Relaxed point defects in KGe2N3 (Cmc21)

Each is one defect in a periodic cell, named by the atoms that it adds and removes. Nearby atoms may have rearranged, and its site needn't be the most stable one. Unless it was free, the lattice is the bulk crystal's, which may come from another functional.

N in place of one Ge atom (Ge23K12N37, charge -1), loosely relaxed in r2SCAN:
72
Lattice="-9.9975 0 0 -4.9988 8.9303 0 0 0 -10.523" pbc="T T T"
N -7.35 2.244 -9.012
N -2.582 2.288 -8.953
N -7.54 5.255 -8.984
N -7.399 8.276 -8.989
N -12.368 5.269 -8.903
N -12.593 8.214 -8.926
N -4.965 4.134 -8.268
K -4.961 0.899 -8.172
N -9.948 1.231 -8.196
K -4.994 6.858 -8.153
N -9.935 7.062 -8.187
Ge -8.206 0.856 -8.058
Ge -1.696 0.859 -8.078
Ge -6.727 3.774 -8.063
Ge -3.236 3.826 -8.069
K -9.878 4.019 -7.959
Ge -11.681 6.802 -8.05
Ge -8.153 6.79 -8.004
N -7.452 3.511 -6.434
N -7.447 6.682 -6.372
N -7.5 0.599 -6.337
N -2.275 0.774 -6.297
N -2.501 3.677 -6.309
N -12.275 6.619 -6.268
N -4.936 1.815 -5.608
K -5.281 5.051 -5.598
N -4.926 7.761 -5.571
Ge -6.705 2.133 -5.544
K -9.872 2.159 -5.505
K -9.87 8.039 -5.531
Ge -6.694 8.069 -5.53
Ge -3.208 2.141 -5.437
Ge -11.758 5.099 -5.358
Ge -13.194 8.054 -5.438
N -9.836 5.415 -5.028
N -8.988 4.604 -4.521
N -7.331 2.193 -3.724
N -8.003 5.126 -3.722
N -12.607 8.206 -3.663
N -7.37 8.22 -3.73
N -2.636 2.307 -3.646
N -12.39 5.25 -3.619
N -10.003 1.137 -2.987
N -5.116 4.245 -3.018
K -5.003 0.924 -2.949
Ge -6.85 3.762 -2.872
Ge -8.316 6.839 -2.861
K -5 6.917 -2.919
Ge -8.254 0.819 -2.83
Ge -1.756 0.827 -2.83
Ge -3.373 3.84 -2.8
Ge -11.75 6.816 -2.76
N -10.032 7.24 -2.792
K -10.24 3.715 -2.588
N -7.619 0.656 -1.068
N -2.369 0.701 -1.064
N -7.446 3.627 -1.098
N -7.592 6.61 -1.12
N -2.682 3.7 -1.04
N -12.396 6.628 -1.014
N -4.992 1.791 -0.412
K -5.064 5.035 -0.279
N -5 7.746 -0.335
K -9.969 2.011 -0.196
Ge -6.741 2.097 -0.223
Ge -3.257 2.122 -0.18
N -10.008 4.745 -0.206
Ge -8.253 5.091 -0.178
K -9.974 8.007 -0.199
Ge -13.254 8.063 -0.155
Ge -6.748 8.07 -0.201
Ge -11.754 5.099 -0.13

N in place of one Ge atom (Ge23K12N37, charge -3), loosely relaxed in r2SCAN:
72
Lattice="-9.9975 0 0 -4.9988 8.9303 0 0 0 -10.523" pbc="T T T"
N -7.404 2.234 -8.997
N -2.617 2.315 -8.908
N -12.357 5.24 -8.878
N -7.656 5.246 -8.893
N -12.635 8.22 -8.917
N -7.431 8.324 -8.946
N -5.038 4.169 -8.555
N -9.985 1.23 -8.216
N -9.999 7.108 -8.217
K -5.009 0.89 -8.123
Ge -6.726 3.769 -8.104
Ge -3.367 3.841 -8.072
K -9.963 3.964 -8.051
K -5.033 6.879 -8.079
Ge -8.245 0.854 -8.04
Ge -1.736 0.891 -8.039
Ge -11.75 6.801 -8.016
Ge -8.217 6.832 -8
N -7.235 3.428 -6.435
N -7.412 6.792 -6.414
N -7.59 0.611 -6.307
N -2.261 0.852 -6.258
N -12.459 6.603 -6.302
N -3.155 3.741 -6.242
N -9.283 5.27 -5.739
N -4.984 1.442 -5.466
Ge -6.672 2.041 -5.453
K -9.912 2.083 -5.482
Ge -11.867 4.952 -5.454
K -5.403 5.145 -5.461
K -9.954 7.79 -5.48
N -4.985 7.881 -5.454
Ge -3.344 2.106 -5.399
Ge -13.236 8.045 -5.412
Ge -6.75 8.143 -5.448
N -8.724 4.471 -5.173
N -7.343 2.256 -3.668
N -2.555 2.327 -3.687
N -7.413 8.284 -3.653
N -12.517 5.315 -3.632
N -12.591 8.23 -3.646
N -7.401 5.363 -3.461
N -4.991 3.976 -2.973
K -4.974 0.865 -2.862
N -9.975 1.257 -2.911
K -9.987 3.995 -2.933
K -5.009 6.836 -2.917
N -9.993 7.044 -2.902
Ge -8.233 0.857 -2.81
Ge -1.723 0.877 -2.811
Ge -6.764 3.84 -2.78
Ge -3.254 3.824 -2.785
Ge -11.753 6.786 -2.777
Ge -8.211 6.78 -2.76
N -7.59 0.664 -1.052
N -2.345 0.747 -1.038
N -7.367 3.658 -0.99
N -2.636 3.681 -1.004
N -12.385 6.639 -0.994
N -7.691 6.723 -0.925
K -5.025 5.111 -0.41
N -4.982 1.702 -0.312
K -9.955 2.066 -0.253
N -10.003 4.733 -0.31
N -5.01 7.781 -0.324
Ge -6.719 2.101 -0.182
K -10.018 7.971 -0.239
Ge -13.258 8.082 -0.154
Ge -3.261 2.133 -0.144
Ge -11.742 5.09 -0.122
Ge -8.253 5.109 -0.127
Ge -6.757 8.132 -0.14

N in place of one Ge atom (Ge23K12N37, charge +2, atomic moments summing to 0.7 μB), loosely relaxed in r2SCAN:
72
Lattice="-9.9975 0 0 -4.9988 8.9303 0 0 0 -10.523" pbc="T T T"
N -7.372 2.276 -8.912
N -2.617 2.309 -8.903
N -12.411 5.282 -8.927
N -7.659 5.278 -8.944
N -12.597 8.26 -8.9
N -7.423 8.303 -8.946
K -10.068 3.913 -8.267
Ge -6.718 3.864 -8.252
K -4.996 0.863 -8.15
N -9.996 1.223 -8.15
Ge -3.283 3.84 -8.09
N -5.019 4.248 -8.106
Ge -11.727 6.815 -8.082
K -5.001 6.935 -8.115
N -9.979 7.039 -8.12
Ge -8.26 0.865 -8.035
Ge -1.75 0.868 -8.039
Ge -8.202 6.844 -8.025
N -7.382 6.71 -6.406
N -7.618 0.715 -6.26
N -2.376 0.762 -6.27
N -7.537 3.625 -6.342
N -2.623 3.69 -6.299
N -12.373 6.72 -6.286
N -8.508 4.26 -5.985
N -4.999 1.879 -5.682
N -9.475 4.805 -5.694
K -10.053 2.016 -5.479
K -5.43 5.08 -5.464
N -4.987 7.792 -5.479
K -9.881 7.93 -5.505
Ge -3.255 2.124 -5.379
Ge -12.298 5.187 -5.377
Ge -13.263 8.139 -5.368
Ge -6.751 8.111 -5.425
Ge -6.684 1.95 -5.254
N -2.59 2.292 -3.653
N -7.392 8.254 -3.665
N -7.343 2.281 -3.586
N -7.591 5.239 -3.58
N -12.363 5.257 -3.601
N -12.573 8.262 -3.641
N -9.984 1.214 -2.959
K -9.942 3.949 -2.973
N -4.972 4.136 -2.99
N -9.96 7.077 -2.994
Ge -1.723 0.84 -2.783
K -4.945 0.866 -2.817
Ge -8.195 6.753 -2.804
Ge -11.691 6.853 -2.756
K -5.009 6.865 -2.85
Ge -8.261 0.854 -2.741
Ge -3.267 3.781 -2.736
Ge -6.727 3.897 -2.729
N -7.599 0.681 -1.007
N -2.365 0.719 -1.033
N -7.338 3.671 -0.969
N -2.611 3.671 -1.003
N -12.378 6.659 -1.026
N -7.639 6.698 -0.995
N -10.001 4.761 -0.37
N -4.984 1.79 -0.282
K -9.984 2.06 -0.266
K -4.976 5.089 -0.266
N -4.999 7.777 -0.291
Ge -6.724 2.109 -0.16
Ge -11.731 5.115 -0.172
Ge -8.263 5.129 -0.197
K -9.979 8 -0.223
Ge -6.744 8.106 -0.153
Ge -3.244 2.121 -0.147
Ge -13.258 8.084 -0.14

N in place of one Ge atom (Ge23K12N37, charge -2, atomic moments summing to 0.8 μB), loosely relaxed in r2SCAN:
72
Lattice="-9.9975 0 0 -4.9988 8.9303 0 0 0 -10.523" pbc="T T T"
N -7.35 2.231 -8.993
N -2.578 2.301 -8.922
N -12.352 5.255 -8.909
N -7.574 5.254 -8.919
N -12.606 8.225 -8.928
N -7.401 8.294 -8.945
N -4.987 4.164 -8.267
N -9.96 1.208 -8.208
N -9.972 7.109 -8.235
K -4.969 0.906 -8.143
Ge -6.739 3.769 -8.056
Ge -3.265 3.832 -8.067
K -9.91 3.947 -8.053
Ge -11.714 6.814 -8.062
K -5.009 6.88 -8.093
Ge -8.212 0.859 -8.046
Ge -1.711 0.864 -8.045
Ge -8.195 6.802 -7.989
N -7.46 3.463 -6.445
N -7.5 6.716 -6.356
N -7.53 0.613 -6.313
N -2.312 0.777 -6.278
N -2.622 3.665 -6.297
N -12.461 6.661 -6.333
N -4.97 1.748 -5.562
N -10.067 5.286 -5.636
K -9.926 1.987 -5.499
Ge -6.729 2.132 -5.477
K -5.46 5.076 -5.504
N -4.987 7.825 -5.508
K -9.921 7.976 -5.516
Ge -6.762 8.078 -5.461
Ge -3.253 2.122 -5.401
Ge -12.028 5.152 -5.402
Ge -13.253 8.093 -5.414
N -9.295 4.514 -5.176
N -7.316 2.25 -3.665
N -2.557 2.303 -3.658
N -12.597 8.211 -3.654
N -7.392 8.255 -3.667
N -12.393 5.263 -3.605
N -7.591 5.257 -3.559
N -4.99 4.124 -2.954
K -4.969 0.908 -2.91
N -9.958 1.193 -2.917
K -5.013 6.848 -2.903
N -9.975 7.135 -2.93
Ge -8.211 0.849 -2.809
Ge -1.706 0.834 -2.805
Ge -3.27 3.8 -2.763
K -9.982 3.884 -2.787
Ge -6.774 3.858 -2.796
Ge -8.214 6.747 -2.804
Ge -11.706 6.821 -2.764
N -7.562 0.653 -1.057
N -2.321 0.716 -1.034
N -7.357 3.646 -1.005
N -2.592 3.67 -1.013
N -12.357 6.633 -1.009
N -7.638 6.689 -0.98
N -4.953 1.761 -0.341
N -9.966 4.741 -0.263
K -4.997 5.038 -0.274
N -4.983 7.737 -0.32
K -9.964 7.999 -0.253
K -9.932 2.043 -0.235
Ge -6.701 2.098 -0.191
Ge -3.218 2.115 -0.156
Ge -13.239 8.071 -0.16
Ge -11.703 5.092 -0.138
Ge -8.213 5.107 -0.138
Ge -6.73 8.092 -0.146

N in place of one Ge atom (Ge23K12N37, charge -6, atomic moments summing to 0.7 μB), loosely relaxed in r2SCAN:
72
Lattice="-9.9975 0 0 -4.9988 8.9303 0 0 0 -10.523" pbc="T T T"
N -7.485 2.284 -8.972
N -12.587 8.272 -8.978
N -7.486 8.297 -8.954
N -2.616 2.271 -8.889
N -7.624 5.24 -8.917
N -12.496 5.253 -8.915
N -5.065 4.06 -8.621
K -9.902 3.613 -8.313
N -9.98 7.209 -8.296
N -10.017 1.047 -8.209
Ge -8.244 0.771 -8.094
K -5.095 0.848 -8.109
Ge -6.745 3.782 -8.055
Ge -3.395 3.806 -8.076
K -4.849 6.862 -8.073
Ge -1.772 0.807 -8.028
Ge -8.267 6.713 -7.891
Ge -11.23 6.044 -7.604
N -9.271 5.292 -6.499
N -7.139 6.886 -6.517
N -7.618 0.673 -6.319
N -7.176 3.523 -6.345
N -2.22 0.9 -6.217
N -3.327 3.734 -6.228
N -12.319 6.6 -6.13
Ge -6.655 2.059 -5.47
K -9.808 2.241 -5.529
Ge -11.802 4.814 -5.469
N -5 1.346 -5.422
Ge -3.386 2.101 -5.392
K -5.381 5.219 -5.4
K -9.784 7.699 -5.398
Ge -13.137 8.069 -5.405
Ge -6.638 8.194 -5.447
N -9.393 4.994 -5.319
N -4.891 7.94 -5.295
N -7.369 2.294 -3.688
N -2.629 2.316 -3.658
N -7.382 8.29 -3.653
N -12.486 5.299 -3.564
N -12.545 8.281 -3.613
N -7.392 5.385 -3.495
K -9.929 4.063 -3.007
N -9.997 1.328 -2.925
N -5.004 3.963 -2.927
K -4.968 6.829 -2.881
Ge -8.251 0.893 -2.819
K -5.016 0.885 -2.819
Ge -1.741 0.897 -2.809
Ge -6.784 3.87 -2.791
Ge -11.746 6.796 -2.762
Ge -8.203 6.784 -2.766
N -9.984 7.112 -2.798
Ge -3.255 3.84 -2.749
N -7.632 0.723 -1.068
N -2.381 0.755 -1.038
N -7.397 3.675 -0.997
N -2.664 3.677 -0.969
N -12.427 6.669 -1.002
N -7.692 6.725 -0.933
K -5.053 5.149 -0.387
N -5.035 7.827 -0.399
N -5.024 1.709 -0.294
K -10.001 2.034 -0.288
N -10.04 4.744 -0.322
K -10.075 7.981 -0.195
Ge -6.765 2.124 -0.146
Ge -3.294 2.129 -0.113
Ge -11.795 5.131 -0.098
Ge -8.28 5.133 -0.124
Ge -13.27 8.132 -0.109
Ge -6.78 8.136 -0.113

K in place of one N atom (Ge24K13N35, charge +2), loosely relaxed in r2SCAN:
72
Lattice="-9.9975 0 0 -4.9988 8.9303 0 0 0 -10.523" pbc="T T T"
K -10.004 1.169 -9.846
N -7.442 2.25 -8.876
N -2.538 2.256 -8.879
N -12.377 5.236 -8.864
N -7.627 5.231 -8.857
N -12.618 8.214 -8.883
N -7.379 8.217 -8.882
K -10 3.836 -8.164
N -4.998 4.031 -8.23
N -9.998 7.193 -8.186
K -5 0.936 -8.109
K -5.003 6.746 -8.099
Ge -6.746 3.795 -8.005
Ge -3.251 3.794 -8.007
Ge -11.722 6.781 -8.006
Ge -8.276 6.781 -8.002
Ge -8.142 0.789 -7.88
Ge -1.857 0.788 -7.876
N -7.393 3.636 -6.255
N -2.604 3.635 -6.257
N -12.406 6.64 -6.271
N -7.587 6.635 -6.269
N -7.543 0.651 -6.16
N -2.456 0.651 -6.158
N -9.999 4.829 -5.728
K -9.995 2.052 -5.551
N -5 7.745 -5.618
N -5.001 1.792 -5.538
K -4.998 5.017 -5.481
K -9.996 8.012 -5.494
Ge -11.754 5.107 -5.441
Ge -8.244 5.104 -5.439
Ge -6.722 2.142 -5.326
Ge -3.278 2.141 -5.329
Ge -13.267 8.032 -5.348
Ge -6.731 8.032 -5.345
N -12.397 5.245 -3.662
N -7.607 5.24 -3.658
N -7.392 2.274 -3.586
N -2.613 2.27 -3.588
N -12.611 8.195 -3.607
N -7.386 8.196 -3.604
K -10.008 4.179 -3.267
N -9.997 1.076 -3.138
N -9.998 7.086 -2.965
K -5.002 0.877 -2.859
N -4.998 4.15 -2.916
Ge -8.265 0.804 -2.784
Ge -1.732 0.808 -2.784
Ge -11.738 6.771 -2.769
Ge -8.26 6.769 -2.768
K -5.001 6.845 -2.837
Ge -6.737 3.823 -2.742
Ge -3.261 3.82 -2.743
K -9.97 2.751 -1.22
N -7.755 0.712 -0.962
N -2.243 0.711 -0.964
N -7.376 3.66 -0.968
N -2.608 3.653 -0.975
N -12.398 6.606 -1.019
N -7.596 6.604 -1.018
N -4.996 1.714 -0.278
N -9.996 5.018 -0.286
K -4.992 4.983 -0.227
N -4.999 7.668 -0.21
K -9.995 7.949 -0.242
Ge -6.744 2.088 -0.122
Ge -3.246 2.086 -0.124
Ge -11.76 5.103 -0.1
Ge -8.232 5.104 -0.097
Ge -13.236 7.999 -0.145
Ge -6.759 7.999 -0.145

K in place of one N atom (Ge24K13N35, charge +4), loosely relaxed in r2SCAN:
72
Lattice="-9.9975 0 0 -4.9988 8.9303 0 0 0 -10.523" pbc="T T T"
N -2.621 2.301 -8.967
N -12.304 5.302 -8.942
N -7.313 8.246 -8.914
N -12.548 8.265 -8.893
K -7.343 5.226 -8.811
N -7.184 2.3 -8.744
K -4.97 0.738 -8.466
N -4.921 4.274 -8.261
N -9.935 1.254 -8.218
N -9.905 6.93 -8.248
Ge -1.666 0.918 -8.136
K -9.908 3.912 -8.119
Ge -3.152 3.881 -8.097
K -4.895 6.973 -8.107
Ge -8.206 0.872 -8.004
Ge -11.714 6.827 -8.022
Ge -8.403 7.545 -7.591
Ge -6.02 3.137 -7.45
N -2.584 0.539 -6.454
N -2.565 3.635 -6.34
N -12.351 6.66 -6.273
N -7.631 0.666 -6.226
N -7.347 3.651 -6.208
N -7.575 6.642 -6.234
N -5.15 2.075 -6.019
K -10.076 2.025 -5.551
Ge -3.323 2.129 -5.554
N -9.987 4.734 -5.598
N -4.991 7.823 -5.604
K -4.938 5.169 -5.491
Ge -11.715 5.095 -5.437
Ge -8.267 5.076 -5.403
Ge -13.257 8.068 -5.368
Ge -6.699 8.083 -5.376
Ge -6.904 2.083 -5.284
K -10.146 8.153 -5.319
N -2.742 2.227 -3.765
N -12.387 5.254 -3.697
N -7.426 8.285 -3.7
N -7.688 5.213 -3.605
N -12.62 8.242 -3.615
N -7.333 2.223 -3.53
N -10.027 1.162 -2.992
K -10.111 3.805 -3.015
N -4.988 4.195 -3.046
Ge -3.267 3.821 -2.863
Ge -8.264 6.857 -2.887
K -5.018 6.9 -2.853
N -10.016 7.077 -2.883
K -5.016 0.889 -2.815
Ge -1.775 0.872 -2.819
Ge -6.682 3.816 -2.798
Ge -11.772 6.784 -2.791
Ge -8.301 0.825 -2.706
N -2.413 0.693 -1.059
N -2.573 3.665 -1.109
N -7.596 6.677 -1.108
N -7.303 3.711 -1.004
N -12.383 6.669 -1.024
N -7.673 0.741 -0.935
Ge -8.475 5.094 -0.848
N -5 1.851 -0.383
K -4.924 5.022 -0.356
K -10.04 2.055 -0.277
N -5.005 7.715 -0.255
K -9.988 7.972 -0.298
Ge -3.251 2.155 -0.21
N -10.002 4.73 -0.169
Ge -11.778 5.121 -0.196
Ge -6.733 8.105 -0.19
Ge -6.725 2.146 -0.079
Ge -13.254 8.091 -0.113

K in place of one N atom (Ge24K13N35, charge -2), loosely relaxed in r2SCAN:
72
Lattice="-9.9975 0 0 -4.9988 8.9303 0 0 0 -10.523" pbc="T T T"
K -6.212 5.98 -9.386
N -2.54 2.343 -8.961
N -7.437 8.311 -8.967
N -7.303 2.143 -8.888
N -12.332 5.255 -8.921
N -12.759 8.16 -8.92
N -9.98 1.174 -8.151
K -9.984 3.889 -8.188
N -5.016 4.094 -8.177
Ge -1.745 0.86 -8.089
K -4.943 1.07 -8.134
Ge -3.266 3.851 -8.061
Ge -8.506 6.693 -8.109
Ge -8.231 0.82 -8.048
Ge -6.917 3.85 -8.025
Ge -11.794 6.838 -8.032
N -10.151 7.457 -8.033
K -4.853 7.208 -7.677
N -7.596 0.632 -6.275
N -2.341 0.711 -6.307
N -2.595 3.664 -6.301
N -12.492 6.608 -6.276
N -7.611 6.692 -6.253
N -7.367 3.581 -6.161
N -9.982 4.812 -5.649
K -5.022 5.031 -5.555
N -4.965 1.718 -5.533
K -9.956 2.055 -5.505
Ge -3.236 2.112 -5.452
K -9.999 7.988 -5.475
Ge -6.709 2.056 -5.385
Ge -11.728 5.098 -5.438
Ge -8.211 5.109 -5.442
Ge -6.785 8.094 -5.369
N -5.009 7.864 -5.28
Ge -13.239 8.076 -5.329
N -2.535 2.284 -3.724
N -12.362 5.247 -3.673
N -7.613 5.235 -3.652
N -7.35 2.181 -3.641
N -12.59 8.205 -3.6
N -7.435 8.274 -3.63
N -4.981 4.061 -3.094
K -9.959 3.87 -2.991
K -4.952 0.892 -2.87
N -9.97 1.219 -2.89
Ge -3.226 3.784 -2.867
N -10 7.142 -2.95
Ge -1.71 0.859 -2.815
Ge -6.747 3.757 -2.828
Ge -11.724 6.765 -2.753
Ge -8.258 6.781 -2.757
K -5.042 6.812 -2.848
Ge -8.242 0.815 -2.737
N -2.406 0.77 -1.089
N -7.382 3.602 -1.101
N -2.623 3.631 -1.085
N -7.602 0.641 -0.992
N -12.49 6.617 -1.043
N -7.612 6.67 -1.046
K -4.867 4.751 -0.58
N -10.107 4.851 -0.635
N -5.074 7.801 -0.382
N -4.997 1.788 -0.337
K -9.987 2.093 -0.242
Ge -6.754 2.114 -0.15
Ge -3.262 2.13 -0.159
Ge -11.786 5.088 -0.198
K -10.037 7.971 -0.209
Ge -13.332 8.058 -0.159
Ge -6.832 8.183 -0.227
Ge -8.409 5.033 -0.02

K in place of one N atom (Ge24K13N35, charge +3, atomic moments summing to 0.8 μB), loosely relaxed in r2SCAN:
72
Lattice="-9.9975 0 0 -4.9988 8.9303 0 0 0 -10.523" pbc="T T T"
N -9.965 4.834 -10.396
N -2.62 2.315 -8.954
K -7.44 5.182 -9.012
N -12.379 5.327 -8.932
N -12.547 8.265 -8.89
N -7.333 8.266 -8.932
N -7.187 2.285 -8.756
K -4.969 0.742 -8.442
N -4.949 4.29 -8.267
N -9.942 1.227 -8.217
N -9.934 6.935 -8.222
Ge -1.679 0.919 -8.129
Ge -3.182 3.892 -8.089
K -4.932 6.969 -8.109
Ge -8.209 0.865 -8.011
K -9.943 3.87 -8.014
Ge -11.741 6.823 -8.018
Ge -8.399 7.501 -7.637
Ge -6.061 3.161 -7.475
N -2.565 0.572 -6.435
N -2.573 3.656 -6.334
N -7.553 6.644 -6.276
N -12.353 6.669 -6.262
N -7.632 0.665 -6.227
N -7.397 3.628 -6.242
N -5.156 2.106 -6.018
K -10.07 2.006 -5.551
N -9.982 4.765 -5.551
N -4.992 7.818 -5.594
Ge -3.322 2.142 -5.548
K -4.966 5.156 -5.469
Ge -11.718 5.112 -5.427
Ge -8.246 5.092 -5.428
Ge -13.257 8.07 -5.357
Ge -6.706 8.088 -5.38
Ge -6.906 2.088 -5.287
K -10.122 8.161 -5.337
N -2.714 2.236 -3.767
N -12.388 5.262 -3.687
N -7.532 5.272 -3.712
N -7.443 8.284 -3.707
N -12.612 8.238 -3.608
N -7.352 2.234 -3.539
K -10.129 3.746 -3.098
N -10.021 1.13 -2.993
N -4.975 4.139 -3.023
Ge -8.238 6.818 -2.862
K -5.015 6.883 -2.851
N -9.999 7.119 -2.925
K -5.007 0.911 -2.814
Ge -1.773 0.857 -2.82
Ge -6.695 3.827 -2.781
Ge -3.249 3.821 -2.845
Ge -11.746 6.784 -2.78
Ge -8.292 0.82 -2.701
N -2.387 0.705 -1.055
N -2.534 3.665 -1.098
N -7.577 6.654 -1.088
N -7.308 3.707 -0.994
Ge -8.648 5.048 -1.029
N -12.355 6.656 -1.013
N -7.653 0.731 -0.939
N -4.98 1.833 -0.359
K -4.917 5.028 -0.357
K -10.016 2.096 -0.266
K -9.953 7.954 -0.285
Ge -3.234 2.155 -0.205
Ge -11.729 5.112 -0.15
N -4.987 7.72 -0.247
Ge -6.728 8.084 -0.213
Ge -6.714 2.156 -0.098
Ge -13.238 8.081 -0.115

K in place of one N atom (Ge24K13N35, charge +1, atomic moments summing to 0.8 μB), loosely relaxed in r2SCAN:
72
Lattice="-9.9975 0 0 -4.9988 8.9303 0 0 0 -10.523" pbc="T T T"
K -10.004 1.199 -9.797
N -7.391 2.258 -8.886
N -2.602 2.257 -8.885
N -12.367 5.227 -8.866
N -7.628 5.228 -8.863
N -12.57 8.216 -8.898
N -7.43 8.218 -8.9
K -9.997 3.825 -8.156
N -4.997 4.118 -8.195
N -10 7.159 -8.161
K -5 0.919 -8.104
K -5.006 6.804 -8.089
Ge -6.736 3.794 -8.017
Ge -3.26 3.792 -8.016
Ge -11.728 6.781 -8.012
Ge -8.272 6.782 -8.011
Ge -8.181 0.796 -7.867
Ge -1.815 0.793 -7.863
N -7.403 3.627 -6.266
N -2.593 3.624 -6.266
N -12.42 6.626 -6.274
N -7.577 6.625 -6.273
N -7.465 0.614 -6.159
N -2.534 0.615 -6.158
N -10 4.811 -5.713
K -9.997 2.026 -5.58
N -5.001 7.754 -5.592
N -5.002 1.841 -5.526
K -4.998 5.016 -5.486
K -9.998 8.026 -5.501
Ge -11.757 5.098 -5.448
Ge -8.241 5.097 -5.447
Ge -13.256 8.039 -5.353
Ge -6.742 8.04 -5.35
Ge -6.73 2.133 -5.334
Ge -3.272 2.13 -5.335
N -12.394 5.24 -3.664
N -7.608 5.236 -3.662
N -7.394 2.273 -3.586
N -2.613 2.267 -3.587
N -12.614 8.187 -3.6
N -7.383 8.19 -3.598
K -10.007 4.173 -3.255
N -9.997 1.071 -3.15
N -9.998 7.078 -2.964
K -5.002 0.869 -2.876
N -4.997 4.165 -2.91
Ge -8.264 0.8 -2.781
Ge -1.733 0.805 -2.78
Ge -11.741 6.766 -2.766
Ge -8.257 6.765 -2.766
K -5.001 6.856 -2.834
Ge -6.735 3.821 -2.746
Ge -3.261 3.817 -2.745
K -9.966 2.722 -1.216
N -7.755 0.717 -0.963
N -2.241 0.717 -0.964
N -7.376 3.663 -0.978
N -2.605 3.655 -0.983
N -12.4 6.607 -1.018
N -7.59 6.605 -1.021
N -4.996 1.719 -0.33
N -9.995 5 -0.298
K -4.992 4.996 -0.22
N -4.999 7.688 -0.207
K -9.994 7.949 -0.221
Ge -6.736 2.093 -0.121
Ge -3.254 2.091 -0.122
Ge -11.759 5.101 -0.101
Ge -8.23 5.103 -0.1
Ge -13.23 8.008 -0.128
Ge -6.765 8.008 -0.129

K in place of one N atom (Ge24K13N35, charge -1, atomic moments summing to 0.8 μB), loosely relaxed in r2SCAN:
72
Lattice="-9.9975 0 0 -4.9988 8.9303 0 0 0 -10.523" pbc="T T T"
K -6.145 5.953 -9.384
N -2.542 2.323 -8.968
N -7.428 8.286 -8.97
N -7.317 2.149 -8.876
N -12.345 5.243 -8.917
N -12.726 8.171 -8.916
N -9.985 1.144 -8.161
K -9.983 3.864 -8.184
N -5.012 4.064 -8.169
Ge -8.471 6.757 -8.167
Ge -1.748 0.854 -8.083
K -4.956 1.053 -8.132
Ge -3.263 3.827 -8.054
N -10.136 7.409 -8.076
Ge -8.232 0.818 -8.031
Ge -6.896 3.826 -8.009
Ge -11.795 6.819 -8.035
K -4.814 7.202 -7.678
N -7.612 0.641 -6.251
N -2.37 0.692 -6.318
N -2.591 3.647 -6.3
N -12.474 6.614 -6.273
N -7.6 6.649 -6.339
N -7.373 3.575 -6.161
N -9.986 4.81 -5.652
N -4.982 1.712 -5.531
K -9.979 2.051 -5.505
Ge -3.253 2.102 -5.45
K -5.018 5.014 -5.548
Ge -8.22 5.093 -5.452
K -10.001 7.977 -5.489
Ge -6.72 2.063 -5.355
Ge -11.732 5.091 -5.439
Ge -6.789 8.073 -5.409
N -5.019 7.839 -5.292
Ge -13.249 8.074 -5.324
N -2.55 2.276 -3.726
N -12.369 5.246 -3.675
N -7.615 5.248 -3.664
N -7.449 8.26 -3.668
N -7.358 2.215 -3.597
N -12.603 8.214 -3.594
N -4.986 4.068 -3.077
K -9.973 3.88 -2.965
K -4.966 0.894 -2.871
N -9.985 1.212 -2.897
Ge -3.227 3.781 -2.87
K -5.046 6.82 -2.857
N -10.014 7.13 -2.935
Ge -1.724 0.848 -2.832
Ge -6.751 3.795 -2.791
Ge -11.741 6.77 -2.761
Ge -8.271 6.789 -2.787
Ge -8.255 0.826 -2.731
N -2.422 0.749 -1.101
N -2.583 3.627 -1.095
N -7.622 6.681 -1.06
N -7.615 0.675 -0.981
N -7.365 3.697 -1.014
N -12.466 6.626 -1.032
K -4.805 4.767 -0.593
N -10.084 4.793 -0.536
N -5.062 7.787 -0.377
N -5.002 1.826 -0.346
K -9.997 2.083 -0.241
Ge -3.258 2.131 -0.171
Ge -11.783 5.092 -0.182
K -10.057 8.03 -0.232
Ge -13.319 8.073 -0.152
Ge -6.815 8.181 -0.233
Ge -6.757 2.141 -0.128
Ge -8.405 5.161 -0.053

Ge in place of one N atom (Ge25K12N35, charge +1), loosely relaxed in r2SCAN:
72
Lattice="-9.9975 0 0 -4.9988 8.9303 0 0 0 -10.523" pbc="T T T"
N -4.996 8.115 -10.271
Ge -9.996 0.886 -9.218
N -12.351 8.186 -8.979
N -7.639 8.186 -8.978
N -7.212 2.25 -8.871
N -2.801 2.24 -8.865
N -12.357 5.188 -8.912
N -7.632 5.194 -8.913
K -9.994 3.81 -8.199
N -4.997 4.275 -8.185
K -5.003 0.8 -8.143
N -9.999 7.009 -8.078
Ge -8.016 0.758 -8.038
Ge -1.983 0.76 -8.038
Ge -6.697 3.813 -8.022
Ge -3.3 3.811 -8.02
Ge -11.718 6.703 -8.026
Ge -8.281 6.705 -8.025
K -5.014 6.827 -7.967
N -7.392 3.638 -6.285
N -2.602 3.634 -6.285
N -12.43 6.601 -6.29
N -7.564 6.601 -6.291
N -7.546 0.643 -6.242
N -2.447 0.646 -6.242
N -4.999 1.804 -5.608
K -9.995 1.974 -5.63
N -9.997 4.725 -5.647
K -4.997 5.027 -5.467
N -4.999 7.763 -5.508
K -9.996 7.997 -5.497
Ge -6.727 2.125 -5.395
Ge -3.27 2.123 -5.395
Ge -11.741 5.075 -5.431
Ge -8.253 5.076 -5.431
Ge -13.248 8.042 -5.393
Ge -6.747 8.044 -5.391
N -12.367 5.241 -3.658
N -7.628 5.241 -3.658
N -7.367 2.28 -3.638
N -2.636 2.277 -3.637
N -12.595 8.214 -3.649
N -7.402 8.216 -3.648
N -9.998 1.111 -3.087
K -9.999 3.994 -3.091
K -5.001 0.882 -2.908
N -4.998 4.234 -2.902
N -9.997 7.135 -2.916
Ge -8.247 0.833 -2.813
Ge -1.752 0.835 -2.813
Ge -6.73 3.83 -2.77
Ge -3.267 3.829 -2.769
Ge -11.741 6.784 -2.783
Ge -8.255 6.783 -2.783
K -5 6.933 -2.808
N -12.533 6.603 -1.061
N -7.461 6.605 -1.061
N -7.635 0.703 -1.036
N -2.361 0.703 -1.035
N -7.392 3.666 -1.014
N -2.601 3.661 -1.013
K -9.991 2.5 -0.851
N -4.999 1.773 -0.41
N -9.996 5.065 -0.428
Ge -6.721 2.124 -0.151
Ge -3.276 2.122 -0.15
Ge -11.759 5.109 -0.153
Ge -8.232 5.11 -0.154
K -4.996 5.115 -0.211
K -9.994 7.964 -0.202
Ge -13.154 8.091 -0.131
Ge -6.837 8.09 -0.13
